Relaxed structures: Fm-3m Cu(111) on P63/mmc Ta2GaC(0001)

13 cells of Cu(111) on 9 of Ta2GaC(0001), with [4-1-3] along [11-20]; the film is strained by +2.1% and +2.1% in the plane and −1.4% along its normal. The learned potential PET-MAD placed the film on the substrate, for up to three pairs of terminations. DFT then relaxed up to 6 Å on each side of the interface, with the rest of the substrate held and the rest of the film rigid, and the same atoms of each slab alone.

The interface (C18Cu78Ga18Ta36), relaxed in r2SCAN+rVV10:
150
Lattice="9.2897 0 0 -4.6449 8.0451 0 0 0 38.4" pbc="T T F"
Ga 0.002 1.788 7.351
Ga 3.099 1.788 7.351
Ga 6.195 1.788 7.351
Ga -1.546 4.469 7.351
Ga 1.55 4.469 7.351
Ga 4.647 4.469 7.351
Ga -3.094 7.151 7.351
Ga 0.002 7.151 7.351
Ga 3.099 7.151 7.351
Ta 1.55 0.899 9.476
Ta 4.646 0.899 9.476
Ta 7.743 0.899 9.476
Ta 0.001 3.58 9.476
Ta 3.098 3.58 9.476
Ta 6.194 3.58 9.476
Ta -1.547 6.262 9.476
Ta 1.55 6.262 9.476
Ta 4.646 6.262 9.476
C 0.002 0.003 10.712
C 3.099 0.003 10.712
C 6.195 0.003 10.712
C -1.546 2.685 10.712
C 1.55 2.685 10.712
C 4.647 2.685 10.712
C -3.095 5.367 10.712
C 0.002 5.367 10.712
C 3.099 5.367 10.712
Ta 0 1.792 11.969
Ta 3.097 1.792 11.969
Ta 6.193 1.792 11.969
Ta -1.548 4.474 11.969
Ta 1.548 4.474 11.969
Ta 4.645 4.474 11.969
Ta -3.097 7.156 11.969
Ta 0 7.156 11.969
Ta 3.097 7.156 11.969
Ga 1.548 0.894 14.123
Ga 4.645 0.894 14.123
Ga 7.741 0.894 14.123
Ga 0 3.576 14.123
Ga 3.097 3.576 14.123
Ga 6.193 3.576 14.123
Ga -1.548 6.257 14.123
Ga 1.548 6.257 14.123
Ga 4.645 6.257 14.123
Ta -0.01 1.796 16.274
Ta 3.098 1.791 16.294
Ta 6.179 1.782 16.302
Ta -1.56 4.472 16.277
Ta 1.535 4.475 16.275
Ta 4.638 4.459 16.284
Ta -3.094 7.162 16.282
Ta -0.01 7.163 16.299
Ta 3.075 7.16 16.282
C 0.001 0.001 17.491
C 1.556 2.689 17.515
C 7.743 2.665 17.522
C -0.011 5.367 17.519
C 3.092 5.368 17.497
C 6.192 5.362 17.502
C 3.096 0.005 17.553
C 6.18 0 17.568
C 4.651 2.682 17.556
Ta 1.523 0.913 18.734
Ta 7.781 0.866 18.749
Ta 0.005 3.574 18.717
Ta 3.1 3.603 18.745
Ta 6.241 3.591 18.749
Ta 1.555 6.215 18.743
Ta 4.653 6.255 18.703
Ta 4.634 0.904 18.788
Ta -1.565 6.237 18.75
Cu 0.199 2.074 20.898
Cu 2.672 2.291 20.94
Cu -1.338 4.183 20.901
Cu 1.267 4.436 20.883
Cu 3.53 5.296 20.904
Cu -3.249 5.648 20.901
Cu 4.524 7.714 20.902
Cu -2.221 7.897 20.934
Cu 6.97 1.911 20.974
Cu 4.952 3.296 20.956
Cu -0.192 6.429 20.955
Cu 2.099 7.411 20.954
Cu 4.737 0.824 21.263
Cu 0.854 0.653 22.949
Cu 6.431 4.309 22.948
Cu 7.64 0.161 23.013
Cu -1.016 2.568 23
Cu 1.456 3.107 22.98
Cu 3.855 3.768 23.017
Cu -0.254 4.963 22.99
Cu 2.18 5.666 22.95
Cu 4.695 6.242 22.962
Cu -2.026 6.715 22.997
Cu 3.253 1.222 23.097
Cu 5.745 1.947 23.119
Cu 0.492 7.441 23.117
Cu -0.603 1.08 25.023
Cu 1.849 1.697 25.04
Cu 6.876 2.933 25.049
Cu 0.076 3.538 25.029
Cu 2.543 4.185 25.027
Cu 5.066 4.786 25.002
Cu -1.719 5.362 25.02
Cu 0.786 5.993 25.047
Cu 3.29 6.651 25.001
Cu -3.488 7.25 24.996
Cu 6.171 0.459 25.061
Cu 4.336 2.326 25.063
Cu -1.002 7.848 25.053
Cu 2.233 0.252 27.052
Cu 4.734 0.87 27.052
Cu 7.235 1.489 27.052
Cu 0.446 2.108 27.052
Cu 2.947 2.727 27.052
Cu 5.448 3.346 27.052
Cu -1.34 3.965 27.052
Cu 1.161 4.583 27.052
Cu 3.662 5.202 27.052
Cu -3.127 5.821 27.052
Cu -0.626 6.44 27.052
Cu 1.875 7.059 27.052
Cu 4.376 7.678 27.052
Cu 7.597 0.038 29.058
Cu 0.808 0.657 29.058
Cu 3.309 1.276 29.058
Cu 5.81 1.895 29.058
Cu -0.979 2.514 29.058
Cu 1.522 3.133 29.058
Cu 4.024 3.752 29.058
Cu 6.525 4.37 29.058
Cu -0.264 4.989 29.058
Cu 2.237 5.608 29.058
Cu 4.738 6.227 29.058
Cu -2.05 6.846 29.058
Cu 0.451 7.465 29.058
Cu 6.167 0.452 31.055
Cu 8.668 1.071 31.055
Cu 1.88 1.69 31.055
Cu 4.381 2.308 31.055
Cu 6.882 2.927 31.055
Cu 0.093 3.546 31.055
Cu 2.594 4.165 31.055
Cu 5.095 4.784 31.055
Cu -1.693 5.403 31.055
Cu 0.808 6.022 31.055
Cu 3.309 6.641 31.055
Cu -3.48 7.259 31.055
Cu -0.979 7.878 31.055

The strained slab of Fm-3m Cu(111) alone (Cu78), relaxed in r2SCAN+rVV10:
78
Lattice="9.2897 0 0 -4.6449 8.0451 0 0 0 23.04" pbc="T T F"
Cu 2.221 0.228 6.515
Cu 4.72 0.848 6.515
Cu 7.223 1.466 6.515
Cu 0.435 2.085 6.516
Cu 2.935 2.703 6.515
Cu 5.436 3.321 6.514
Cu -1.352 3.939 6.516
Cu 1.148 4.56 6.516
Cu 3.65 5.179 6.516
Cu -3.139 5.797 6.516
Cu -0.637 6.416 6.515
Cu 1.863 7.037 6.515
Cu 4.365 7.654 6.516
Cu 7.58 0.024 8.511
Cu 0.792 0.642 8.511
Cu 3.292 1.26 8.51
Cu 5.792 1.879 8.509
Cu -0.996 2.497 8.511
Cu 1.505 3.118 8.511
Cu 4.006 3.736 8.511
Cu 6.506 4.353 8.511
Cu -0.282 4.973 8.511
Cu 2.219 5.594 8.511
Cu 4.721 6.212 8.511
Cu -2.067 6.83 8.511
Cu 0.434 7.449 8.511
Cu 6.148 0.438 10.516
Cu 8.65 1.056 10.517
Cu 1.862 1.676 10.517
Cu 4.362 2.295 10.516
Cu 6.863 2.912 10.516
Cu 0.074 3.532 10.516
Cu 2.576 4.152 10.516
Cu 5.077 4.77 10.517
Cu -1.713 5.388 10.516
Cu 0.788 6.008 10.517
Cu 3.29 6.627 10.517
Cu -3.498 7.245 10.517
Cu -0.997 7.864 10.516
Cu 2.217 0.234 12.523
Cu 4.718 0.853 12.523
Cu 7.219 1.472 12.523
Cu 0.431 2.09 12.523
Cu 2.932 2.709 12.523
Cu 5.433 3.328 12.523
Cu -1.356 3.947 12.523
Cu 1.145 4.566 12.523
Cu 3.646 5.185 12.523
Cu -3.142 5.803 12.523
Cu -0.641 6.422 12.523
Cu 1.86 7.041 12.523
Cu 4.361 7.66 12.523
Cu 7.581 0.021 14.53
Cu 0.792 0.639 14.53
Cu 3.294 1.258 14.53
Cu 5.795 1.877 14.53
Cu -0.994 2.496 14.53
Cu 1.507 3.115 14.53
Cu 4.008 3.734 14.53
Cu 6.509 4.353 14.53
Cu -0.279 4.971 14.53
Cu 2.222 5.59 14.53
Cu 4.723 6.209 14.53
Cu -2.066 6.828 14.53
Cu 0.435 7.447 14.53
Cu 6.152 0.434 16.526
Cu 8.653 1.053 16.526
Cu 1.864 1.672 16.526
Cu 4.365 2.291 16.526
Cu 6.866 2.91 16.526
Cu 0.078 3.529 16.526
Cu 2.579 4.147 16.526
Cu 5.08 4.766 16.526
Cu -1.709 5.385 16.526
Cu 0.792 6.004 16.526
Cu 3.294 6.623 16.526
Cu -3.495 7.242 16.526
Cu -0.994 7.861 16.526

The interface (C18Cu78Ga18Ta36), relaxed in r2SCAN+rVV10:
150
Lattice="9.2897 0 0 -4.6449 8.0451 0 0 0 38.4" pbc="T T F"
Ta 0.004 1.79 7.429
Ta 3.101 1.79 7.429
Ta 6.197 1.79 7.429
Ta -1.544 4.471 7.429
Ta 1.552 4.471 7.429
Ta 4.649 4.471 7.429
Ta -3.093 7.153 7.429
Ta 0.004 7.153 7.429
Ta 3.101 7.153 7.429
C 0.004 0.001 8.699
C 3.101 0.001 8.699
C 6.198 0.001 8.699
C -1.544 2.683 8.699
C 1.553 2.683 8.699
C 4.649 2.683 8.699
C -3.092 5.364 8.699
C 0.005 5.364 8.699
C 3.101 5.364 8.699
Ta 1.55 0.895 9.938
Ta 4.647 0.895 9.938
Ta 7.743 0.895 9.938
Ta 0.002 3.577 9.938
Ta 3.099 3.577 9.938
Ta 6.195 3.577 9.938
Ta -1.546 6.259 9.938
Ta 1.55 6.259 9.938
Ta 4.647 6.259 9.938
Ga 0 1.788 12.07
Ga 3.097 1.788 12.07
Ga 6.193 1.788 12.07
Ga -1.548 4.47 12.07
Ga 1.548 4.47 12.07
Ga 4.645 4.47 12.07
Ga -3.097 7.151 12.07
Ga 0 7.151 12.07
Ga 3.097 7.151 12.07
Ta 1.567 0.888 14.213
Ta 4.663 0.886 14.219
Ta 7.749 0.894 14.214
Ta 0.009 3.578 14.225
Ta 3.105 3.563 14.217
Ta 6.202 3.576 14.219
Ta -1.531 6.248 14.228
Ta 1.553 6.245 14.228
Ta 4.652 6.244 14.214
C -4.644 8.042 15.431
C -1.553 2.7 15.453
C 1.547 2.673 15.456
C 4.647 2.681 15.46
C 3.084 5.346 15.453
C 0.003 5.36 15.482
C 6.189 5.366 15.458
C -1.526 8.038 15.454
C 1.558 8.044 15.458
Ta -0.029 1.781 16.657
Ta 3.085 1.786 16.671
Ta 6.193 1.787 16.674
Ta -1.568 4.483 16.701
Ta 1.54 4.451 16.699
Ta 4.637 4.481 16.677
Ta 3.107 7.137 16.659
Ta -3.1 7.177 16.658
Ta 0.008 7.158 16.697
Ga 7.715 0.756 18.836
Ga 1.436 0.982 18.837
Ga 4.781 6.316 18.835
Ga 4.846 0.937 18.87
Ga -0.391 3.41 18.898
Ga 3.062 3.369 18.873
Ga 6.046 3.711 18.871
Ga 1.899 5.998 18.892
Ga -1.497 6.658 18.895
Cu -0.282 1.482 20.807
Cu 4.631 2.675 20.847
Cu 3.479 7.055 20.808
Cu -3.217 7.525 20.806
Cu 6.394 0.871 20.929
Cu 2.19 2.047 20.932
Cu 5.313 5.101 20.924
Cu 3.9 0.124 20.95
Cu 7.211 3.309 20.957
Cu 2.791 4.586 20.956
Cu 0.401 3.938 21.07
Cu -1.431 5.699 21.06
Cu 1.007 6.417 21.056
Cu 2.461 0.587 22.947
Cu 4.963 1.236 22.935
Cu 7.527 1.84 22.948
Cu 3.21 3.113 22.938
Cu 5.719 3.691 22.936
Cu 3.911 5.601 22.95
Cu 4.634 8.037 22.887
Cu 0.726 2.448 22.981
Cu -1.065 4.309 23.04
Cu 1.427 4.975 23.041
Cu -2.899 6.17 22.973
Cu -0.395 6.8 23.035
Cu 2.133 7.456 22.979
Cu 7.878 0.407 24.976
Cu 1.066 1.018 24.979
Cu 3.564 1.65 24.964
Cu 6.077 2.258 24.963
Cu -0.712 2.869 24.999
Cu 1.791 3.497 24.99
Cu 4.295 4.127 24.964
Cu -2.512 4.74 24.988
Cu -0.001 5.364 25.021
Cu 2.517 5.992 25
Cu 4.999 6.611 24.975
Cu -1.803 7.222 24.997
Cu 0.719 7.846 24.989
Cu 3.949 0.215 27.004
Cu 6.45 0.834 27.004
Cu -0.339 1.452 27.004
Cu 2.162 2.071 27.004
Cu 4.663 2.69 27.004
Cu 7.164 3.309 27.004
Cu 0.376 3.928 27.004
Cu 2.877 4.547 27.004
Cu 5.378 5.166 27.004
Cu -1.411 5.785 27.004
Cu 1.09 6.403 27.004
Cu 3.591 7.022 27.004
Cu -3.197 7.641 27.004
Cu 0.023 0.002 29.011
Cu 2.524 0.621 29.011
Cu 5.025 1.239 29.011
Cu 7.526 1.858 29.011
Cu 0.738 2.477 29.011
Cu 3.239 3.096 29.011
Cu 5.74 3.715 29.011
Cu -1.049 4.334 29.011
Cu 1.452 4.952 29.011
Cu 3.953 5.571 29.011
Cu -2.836 6.19 29.011
Cu -0.334 6.809 29.011
Cu 2.167 7.428 29.011
Cu 7.883 0.415 31.007
Cu 1.095 1.034 31.007
Cu 3.596 1.653 31.007
Cu 6.097 2.272 31.007
Cu -0.692 2.891 31.007
Cu 1.809 3.51 31.007
Cu 4.311 4.128 31.007
Cu -2.478 4.747 31.007
Cu 0.023 5.366 31.007
Cu 2.524 5.985 31.007
Cu 5.025 6.604 31.007
Cu -1.764 7.223 31.007
Cu 0.737 7.841 31.007
